Relaxed structures from a DFT study of AlMe2(OiPr) adsorbed on Si(100)-(2×1), with one OH and one H on each dimer, and every OH on the same side of the row

They can include metastable forms and reference structures, such as a clean host or a free molecule. Learned potentials proposed many of the starting structures, and made any amorphous part.

A slab (AlC5H37O5Si56), relaxed in r2SCAN+rVV10 with the first 32 atoms held:
104
Lattice="10.8715 0 0 0 10.8715 0 0 0 35" pbc="T T F"
H 0.806 0.806 5.006
H 6.239 0.804 5
H 1.912 1.912 5.006
H 7.35 1.914 5
H 3.524 3.524 5.006
H 8.957 3.522 5
H 4.63 4.63 5.006
H 10.068 4.632 5
H 0.804 6.239 5
H 6.242 6.242 5.006
H 7.348 7.348 5.006
H 1.914 7.35 5
H 3.522 8.957 5
H 8.959 8.959 5.006
H 4.632 10.068 5
H 10.066 10.066 5.006
Si 0 0 5.928
Si 5.436 0 5.928
Si 2.718 2.718 5.928
Si 8.154 2.718 5.928
Si 0 5.436 5.928
Si 5.436 5.436 5.928
Si 2.718 8.154 5.928
Si 8.154 8.154 5.928
Si 4.077 1.359 7.287
Si 9.513 1.359 7.287
Si 1.359 4.077 7.287
Si 6.795 4.077 7.287
Si 4.077 6.795 7.287
Si 9.513 6.795 7.287
Si 1.359 9.513 7.287
Si 6.795 9.513 7.287
Si 8.134 0.026 8.642
Si 5.459 2.708 8.645
Si 10.847 2.738 8.644
Si 8.172 5.404 8.643
Si 2.697 5.464 8.645
Si 0.032 8.136 8.643
Si 5.41 8.173 8.641
Si 2.728 10.847 8.646
Si 1.341 1.351 9.931
Si 4.082 4.094 9.928
Si 6.778 6.776 9.914
Si 9.531 9.528 9.915
Si 6.802 1.371 10.073
Si 9.513 4.071 10.082
Si 1.369 6.805 10.087
Si 4.06 9.497 10.075
Si 2.733 2.703 11.211
Si 8.191 8.115 11.178
Si 10.86 0.004 11.29
Si 5.424 5.45 11.287
Si 5.425 0 11.43
Si 8.162 2.715 11.495
Si 0.013 5.431 11.462
Si 2.722 8.149 11.519
Si 6.878 9.421 12.592
Si 4.013 1.416 12.695
Si 1.446 3.992 12.678
Si 6.73 4.141 12.739
Si 9.457 6.86 12.705
Si 9.562 1.295 12.804
Si 4.118 6.71 12.824
Si 1.291 9.588 12.767
Si 2.224 0.532 13.94
Si 4.945 3.183 13.925
Si 7.676 5.938 13.934
Si 5.997 7.672 13.881
Si 10.355 8.648 13.945
Si 8.597 10.301 13.915
Si 0.52 2.25 13.961
Si 3.193 4.851 14.004
H 2.612 8.206 15.128
H 2.633 0.231 15.341
H 5.311 2.748 15.307
H 8.063 5.617 15.339
H 10.65 8.271 15.358
O 7.854 10.458 15.42
O 0.122 2.744 15.493
O 2.645 5.048 15.538
O 5.742 8.357 15.45
H 6.362 9.088 15.647
H 0.713 3.414 15.862
H 3.341 5.451 16.141
H 8.36 10.851 16.138
C 2.699 8.252 16.221
H 6.053 4.71 16.415
H 2.33 9.235 16.522
H 1.994 7.509 16.607
O 4.647 6.13 16.849
Al 4.512 7.884 16.87
C 5.603 5.179 17.303
H 4.099 3.642 17.51
H 7.22 6.604 17.518
C 4.891 4.102 18.103
C 6.715 5.832 18.103
H 5.057 10.027 18.15
C 5.269 8.965 18.321
H 5.589 3.32 18.41
H 7.462 5.088 18.389
H 6.353 8.868 18.44
H 4.442 4.539 18.999
H 6.317 6.291 19.011
H 4.827 8.722 19.292

A slab (AlC5H37O5Si56), relaxed in r2SCAN+rVV10 with the first 32 atoms held:
104
Lattice="10.8715 0 0 0 10.8715 0 0 0 35" pbc="T T F"
H 0.806 0.806 5.006
H 6.239 0.804 5
H 1.912 1.912 5.006
H 7.35 1.914 5
H 3.524 3.524 5.006
H 8.957 3.522 5
H 4.63 4.63 5.006
H 10.068 4.632 5
H 0.804 6.239 5
H 6.242 6.242 5.006
H 7.348 7.348 5.006
H 1.914 7.35 5
H 3.522 8.957 5
H 8.959 8.959 5.006
H 4.632 10.068 5
H 10.066 10.066 5.006
Si 0 0 5.928
Si 5.436 0 5.928
Si 2.718 2.718 5.928
Si 8.154 2.718 5.928
Si 0 5.436 5.928
Si 5.436 5.436 5.928
Si 2.718 8.154 5.928
Si 8.154 8.154 5.928
Si 4.077 1.359 7.287
Si 9.513 1.359 7.287
Si 1.359 4.077 7.287
Si 6.795 4.077 7.287
Si 4.077 6.795 7.287
Si 9.513 6.795 7.287
Si 1.359 9.513 7.287
Si 6.795 9.513 7.287
Si 8.131 0.019 8.643
Si 5.454 2.687 8.643
Si 10.851 2.746 8.644
Si 8.185 5.42 8.644
Si 2.692 5.456 8.642
Si 0.011 8.128 8.647
Si 5.416 8.179 8.641
Si 2.742 10.86 8.645
Si 1.366 1.376 9.925
Si 4.06 4.06 9.916
Si 6.811 6.811 9.918
Si 9.496 9.504 9.931
Si 6.795 1.352 10.08
Si 9.526 4.088 10.084
Si 1.345 6.781 10.078
Si 4.084 9.52 10.074
Si 5.468 5.402 11.184
Si 0.019 10.855 11.209
Si 2.707 2.731 11.284
Si 8.143 8.158 11.29
Si 2.709 8.152 11.439
Si 8.169 2.714 11.455
Si 0.006 5.432 11.52
Si 5.445 10.864 11.493
Si 4.157 6.7 12.612
Si 9.599 1.274 12.669
Si 4.015 1.421 12.731
Si 6.745 4.143 12.697
Si 1.299 9.575 12.701
Si 1.4 3.988 12.824
Si 9.448 6.872 12.767
Si 6.843 9.446 12.806
Si 2.231 0.475 13.929
Si 4.972 3.21 13.922
Si 3.286 4.931 13.886
Si 7.643 5.927 13.944
Si 5.885 7.58 13.925
Si 10.377 8.693 13.939
Si 0.47 2.131 14.001
Si 8.673 10.409 13.956
H 10.804 5.533 15.103
H 2.609 0.052 15.31
H 5.365 2.893 15.323
H 10.782 8.399 15.342
H 7.939 5.546 15.355
O 5.16 7.738 15.437
O 8.283 0.041 15.488
O 10.771 2.326 15.526
O 3.028 5.554 15.485
H 3.652 6.272 15.707
H 8.877 0.715 15.845
H 5.68 8.133 16.144
H 0.593 2.676 16.165
C 0.003 5.561 16.198
H 10.545 6.557 16.505
H 10.133 4.845 16.564
H 3.907 1.588 16.891
Al 1.775 5.091 16.889
O 1.857 3.327 16.952
H 1.546 0.702 17.407
H 4.438 3.11 17.623
C 3.836 2.213 17.785
C 2.388 2.58 18.05
H 2.7 7.106 18.194
C 1.524 1.353 18.284
C 2.607 6.032 18.395
H 0.488 1.64 18.472
H 4.26 1.663 18.628
H 3.61 5.665 18.636
H 2.35 3.211 18.951
H 1.886 0.785 19.143
H 2.017 5.95 19.313

A slab (AlC5H37O5Si56), relaxed in r2SCAN+rVV10 with the first 32 atoms held:
104
Lattice="10.8715 0 0 0 10.8715 0 0 0 35" pbc="T T F"
H 0.806 0.806 5.006
H 6.239 0.804 5
H 1.912 1.912 5.006
H 7.35 1.914 5
H 3.524 3.524 5.006
H 8.957 3.522 5
H 4.63 4.63 5.006
H 10.068 4.632 5
H 0.804 6.239 5
H 6.242 6.242 5.006
H 7.348 7.348 5.006
H 1.914 7.35 5
H 3.522 8.957 5
H 8.959 8.959 5.006
H 4.632 10.068 5
H 10.066 10.066 5.006
Si 0 0 5.928
Si 5.436 0 5.928
Si 2.718 2.718 5.928
Si 8.154 2.718 5.928
Si 0 5.436 5.928
Si 5.436 5.436 5.928
Si 2.718 8.154 5.928
Si 8.154 8.154 5.928
Si 4.077 1.359 7.287
Si 9.513 1.359 7.287
Si 1.359 4.077 7.287
Si 6.795 4.077 7.287
Si 4.077 6.795 7.287
Si 9.513 6.795 7.287
Si 1.359 9.513 7.287
Si 6.795 9.513 7.287
Si 8.131 0.019 8.643
Si 5.454 2.686 8.643
Si 10.851 2.746 8.644
Si 8.185 5.42 8.644
Si 2.692 5.455 8.642
Si 0.012 8.128 8.647
Si 5.416 8.179 8.641
Si 2.743 10.859 8.645
Si 1.366 1.375 9.925
Si 4.061 4.06 9.916
Si 6.811 6.811 9.918
Si 9.496 9.503 9.931
Si 6.795 1.351 10.08
Si 9.526 4.088 10.084
Si 1.346 6.781 10.078
Si 4.084 9.52 10.074
Si 5.469 5.401 11.184
Si 0.019 10.855 11.209
Si 2.708 2.73 11.284
Si 8.143 8.158 11.291
Si 2.71 8.152 11.439
Si 8.169 2.713 11.454
Si 0.007 5.431 11.518
Si 5.445 10.862 11.494
Si 4.158 6.699 12.613
Si 9.599 1.274 12.669
Si 4.014 1.419 12.732
Si 6.746 4.141 12.697
Si 1.299 9.574 12.7
Si 1.401 3.988 12.822
Si 9.45 6.871 12.765
Si 6.844 9.445 12.808
Si 2.229 0.474 13.928
Si 4.972 3.208 13.922
Si 3.287 4.929 13.885
Si 7.646 5.924 13.944
Si 5.887 7.577 13.926
Si 10.377 8.69 13.939
Si 0.469 2.133 14
Si 8.675 10.408 13.958
H 10.804 5.529 15.177
H 2.604 0.049 15.309
H 5.366 2.893 15.323
H 10.781 8.394 15.341
H 7.949 5.543 15.354
O 5.162 7.732 15.439
O 8.288 0.04 15.49
O 10.772 2.337 15.525
O 3.032 5.55 15.485
H 3.657 6.267 15.707
H 8.882 0.715 15.846
H 5.684 8.119 16.149
H 0.602 2.677 16.161
C 0.03 5.572 16.269
H 10.607 6.581 16.569
H 10.151 4.882 16.665
H 3.886 1.513 16.86
O 1.883 3.302 16.94
Al 1.812 5.068 16.912
H 1.502 0.683 17.386
H 4.46 3.013 17.603
C 3.834 2.132 17.758
C 2.398 2.536 18.032
H 2.797 7.046 18.228
C 1.503 1.331 18.265
C 2.694 5.971 18.413
H 0.476 1.644 18.461
H 4.245 1.563 18.595
H 3.698 5.585 18.616
H 2.381 3.161 18.937
H 1.855 0.749 19.12
H 2.131 5.88 19.347

A slab (AlC5H37O5Si56), relaxed in r2SCAN+rVV10 with the first 32 atoms held:
104
Lattice="10.8715 0 0 0 10.8715 0 0 0 35" pbc="T T F"
H 0.806 0.806 5.006
H 6.239 0.804 5
H 1.912 1.912 5.006
H 7.35 1.914 5
H 3.524 3.524 5.006
H 8.957 3.522 5
H 4.63 4.63 5.006
H 10.068 4.632 5
H 0.804 6.239 5
H 6.242 6.242 5.006
H 7.348 7.348 5.006
H 1.914 7.35 5
H 3.522 8.957 5
H 8.959 8.959 5.006
H 4.632 10.068 5
H 10.066 10.066 5.006
Si 0 0 5.928
Si 5.436 0 5.928
Si 2.718 2.718 5.928
Si 8.154 2.718 5.928
Si 0 5.436 5.928
Si 5.436 5.436 5.928
Si 2.718 8.154 5.928
Si 8.154 8.154 5.928
Si 4.077 1.359 7.287
Si 9.513 1.359 7.287
Si 1.359 4.077 7.287
Si 6.795 4.077 7.287
Si 4.077 6.795 7.287
Si 9.513 6.795 7.287
Si 1.359 9.513 7.287
Si 6.795 9.513 7.287
Si 8.127 0.02 8.642
Si 5.447 2.692 8.647
Si 10.851 2.744 8.641
Si 8.178 5.424 8.645
Si 2.695 5.455 8.643
Si 0.018 8.123 8.643
Si 5.415 8.182 8.644
Si 2.749 10.856 8.644
Si 1.375 1.376 9.918
Si 4.061 4.069 9.931
Si 6.801 6.812 9.925
Si 9.496 9.496 9.916
Si 6.78 1.345 10.078
Si 9.52 4.085 10.074
Si 1.36 6.788 10.08
Si 4.09 9.524 10.084
Si 5.455 5.421 11.21
Si 0.032 10.838 11.183
Si 2.707 2.723 11.29
Si 8.142 8.166 11.284
Si 8.145 2.717 11.438
Si 0.009 5.428 11.493
Si 2.733 8.15 11.455
Si 5.442 10.868 11.519
Si 9.592 1.265 12.611
Si 6.735 4.14 12.701
Si 4.163 6.711 12.67
Si 9.45 6.857 12.732
Si 1.31 9.579 12.697
Si 4.012 1.437 12.767
Si 1.407 4.011 12.806
Si 6.836 9.424 12.823
Si 2.207 0.492 13.943
Si 0.448 2.145 13.924
Si 4.941 3.257 13.939
Si 7.667 5.911 13.93
Si 10.407 8.646 13.922
Si 8.721 10.368 13.884
Si 3.238 4.974 13.957
Si 5.906 7.568 14.003
H 5.385 0.123 15.09
H 5.346 2.964 15.342
H 8.04 5.489 15.312
H 10.801 8.33 15.323
H 2.502 0.112 15.354
O 10.594 2.302 15.437
O 8.462 0.122 15.482
O 2.85 5.477 15.49
O 5.34 7.763 15.53
H 9.086 0.839 15.704
H 3.446 6.148 15.847
H 0.241 2.696 16.145
C 5.438 0.128 16.186
H 6.034 8.114 16.168
H 5.095 1.114 16.508
H 4.697 10.269 16.526
H 9.321 7.012 16.887
Al 7.208 10.535 16.887
O 7.292 8.772 16.958
H 6.957 6.155 17.439
H 9.877 8.533 17.603
C 9.267 7.644 17.777
C 7.827 8.029 18.056
H 8.119 1.691 18.178
C 6.952 6.813 18.311
C 8.034 0.618 18.387
H 5.922 7.113 18.508
H 9.041 0.26 18.627
H 9.695 7.095 18.619
H 7.805 8.666 18.953
H 7.318 6.248 19.17
H 7.448 0.537 19.307

A slab (AlC5H37O5Si56), relaxed in r2SCAN+rVV10 with the first 32 atoms held:
104
Lattice="10.8715 0 0 0 10.8715 0 0 0 35" pbc="T T F"
H 0.806 0.806 5.006
H 6.239 0.804 5
H 1.912 1.912 5.006
H 7.35 1.914 5
H 3.524 3.524 5.006
H 8.957 3.522 5
H 4.63 4.63 5.006
H 10.068 4.632 5
H 0.804 6.239 5
H 6.242 6.242 5.006
H 7.348 7.348 5.006
H 1.914 7.35 5
H 3.522 8.957 5
H 8.959 8.959 5.006
H 4.632 10.068 5
H 10.066 10.066 5.006
Si 0 0 5.928
Si 5.436 0 5.928
Si 2.718 2.718 5.928
Si 8.154 2.718 5.928
Si 0 5.436 5.928
Si 5.436 5.436 5.928
Si 2.718 8.154 5.928
Si 8.154 8.154 5.928
Si 4.077 1.359 7.287
Si 9.513 1.359 7.287
Si 1.359 4.077 7.287
Si 6.795 4.077 7.287
Si 4.077 6.795 7.287
Si 9.513 6.795 7.287
Si 1.359 9.513 7.287
Si 6.795 9.513 7.287
Si 8.132 0.02 8.642
Si 5.448 2.703 8.643
Si 10.854 2.744 8.641
Si 8.183 5.415 8.647
Si 2.692 5.459 8.647
Si 0.025 8.125 8.645
Si 5.413 8.175 8.638
Si 2.737 10.852 8.648
Si 1.356 1.369 9.927
Si 4.07 4.084 9.932
Si 6.794 6.798 9.916
Si 9.52 9.511 9.915
Si 6.788 1.362 10.064
Si 9.543 4.093 10.083
Si 1.359 6.79 10.094
Si 4.056 9.484 10.075
Si 5.43 5.451 11.242
Si 8.171 8.139 11.231
Si 0.025 10.848 11.233
Si 2.71 2.729 11.264
Si 8.174 2.723 11.434
Si 5.419 10.854 11.437
Si 0.029 5.437 11.531
Si 2.712 8.127 11.51
Si 9.579 1.285 12.669
Si 3.991 1.387 12.697
Si 6.764 4.16 12.667
Si 6.848 9.435 12.673
Si 1.46 4.001 12.824
Si 4.13 6.689 12.782
Si 9.445 6.876 12.757
Si 1.283 9.558 12.754
Si 5.05 3.117 13.864
Si 7.636 5.944 13.942
Si 5.93 7.667 13.933
Si 10.316 8.719 13.941
Si 8.601 10.399 13.893
Si 2.199 0.487 13.952
Si 0.466 2.178 13.959
Si 3.356 4.831 14.035
O 2.412 7.813 14.846
H 10.852 5.424 15.119
H 3.198 8.326 15.068
H 5.555 2.64 15.181
H 7.975 5.546 15.343
H 2.59 0.127 15.351
O 5.423 8.169 15.449
H 10.598 8.455 15.379
O 8.053 10.801 15.419
O 10.816 2.486 15.515
H 10.602 3.408 15.708
O 3.072 5.252 15.69
H 8.629 0.516 15.92
H 5.974 8.846 15.857
H 3.653 2.491 16.14
C 0.229 5.792 16.123
Al 1.949 6.764 16.174
H 5.595 4.359 16.432
H 10.233 6.348 16.481
H 2.025 2.95 16.672
H 0.345 4.925 16.791
C 3.09 3.063 16.876
C 3.489 4.518 16.92
C 4.949 4.805 17.187
H 5.125 5.881 17.207
H 2.897 5.006 17.698
H 3.295 2.621 17.853
C 2.513 7.502 17.906
H 3.595 7.644 17.981
H 2.068 8.499 18.01
H 5.226 4.387 18.157
H 2.195 6.935 18.786

A slab (H24O4Si56), relaxed in r2SCAN+rVV10 with the first 32 atoms held:
84
Lattice="10.8715 0 0 0 10.8715 0 0 0 28" pbc="T T F"
H 0.806 0.806 5.006
H 6.239 0.804 5
H 1.912 1.912 5.006
H 7.35 1.914 5
H 3.524 3.524 5.006
H 8.957 3.522 5
H 4.63 4.63 5.006
H 10.068 4.632 5
H 0.804 6.239 5
H 6.242 6.242 5.006
H 7.348 7.348 5.006
H 1.914 7.35 5
H 3.522 8.957 5
H 8.959 8.959 5.006
H 4.632 10.068 5
H 10.066 10.066 5.006
Si 0 0 5.928
Si 5.436 0 5.928
Si 2.718 2.718 5.928
Si 8.154 2.718 5.928
Si 0 5.436 5.928
Si 5.436 5.436 5.928
Si 2.718 8.154 5.928
Si 8.154 8.154 5.928
Si 4.077 1.359 7.287
Si 9.513 1.359 7.287
Si 1.359 4.077 7.287
Si 6.795 4.077 7.287
Si 4.077 6.795 7.287
Si 9.513 6.795 7.287
Si 1.359 9.513 7.287
Si 6.795 9.513 7.287
Si 8.131 0.023 8.644
Si 5.457 2.696 8.643
Si 10.849 2.741 8.644
Si 8.176 5.415 8.643
Si 2.695 5.459 8.644
Si 0.021 8.132 8.643
Si 5.413 8.177 8.644
Si 2.74 10.851 8.644
Si 1.358 1.36 9.923
Si 4.074 4.075 9.922
Si 6.794 6.795 9.922
Si 9.51 9.511 9.922
Si 6.795 1.36 10.079
Si 9.514 4.078 10.079
Si 1.359 6.796 10.079
Si 4.078 9.514 10.079
Si 2.725 2.708 11.245
Si 5.447 5.422 11.238
Si 8.161 8.144 11.244
Si 0.01 10.859 11.239
Si 8.158 2.716 11.476
Si 0.005 5.433 11.478
Si 2.722 8.152 11.475
Si 5.44 10.87 11.479
Si 9.584 1.278 12.715
Si 4.014 1.425 12.732
Si 1.429 3.999 12.727
Si 6.732 4.141 12.73
Si 4.149 6.714 12.713
Si 9.45 6.859 12.731
Si 6.865 9.434 12.726
Si 1.297 9.577 12.731
Si 2.218 0.502 13.941
Si 0.493 2.204 13.944
Si 4.936 3.221 13.942
Si 3.218 4.929 13.946
Si 7.654 5.937 13.94
Si 5.929 7.639 13.943
Si 10.372 8.656 13.94
Si 8.653 10.363 13.946
H 2.58 0.136 15.345
H 5.301 2.857 15.345
H 8.017 5.572 15.344
H 10.736 8.29 15.344
O 10.823 2.579 15.475
O 2.702 5.328 15.478
O 5.386 8.012 15.474
O 8.135 10.755 15.479
H 3.248 5.966 15.949
H 8.683 0.513 15.958
H 0.492 3.197 15.976
H 5.929 8.626 15.977

The free adsorbate (AlC5H13O), relaxed in r2SCAN+rVV10:
20
AlC5H13O
Al -0.723 1.065 -0.474
C -2.232 1.668 -1.537
H -2.617 0.888 -2.194
H -1.964 2.528 -2.159
H -3.057 2.005 -0.901
C 0.215 2.221 0.786
H -0.197 3.233 0.803
H 1.279 2.303 0.547
H 0.162 1.832 1.807
C -0.049 -2.436 0.738
C 0.641 -1.523 -0.263
C 1.901 -0.902 0.32
O -0.269 -0.546 -0.712
H 0.607 -3.255 1.039
H -0.956 -2.857 0.303
H -0.325 -1.87 1.632
H 0.924 -2.122 -1.14
H 2.372 -0.234 -0.404
H 1.665 -0.326 1.218
H 2.623 -1.675 0.591
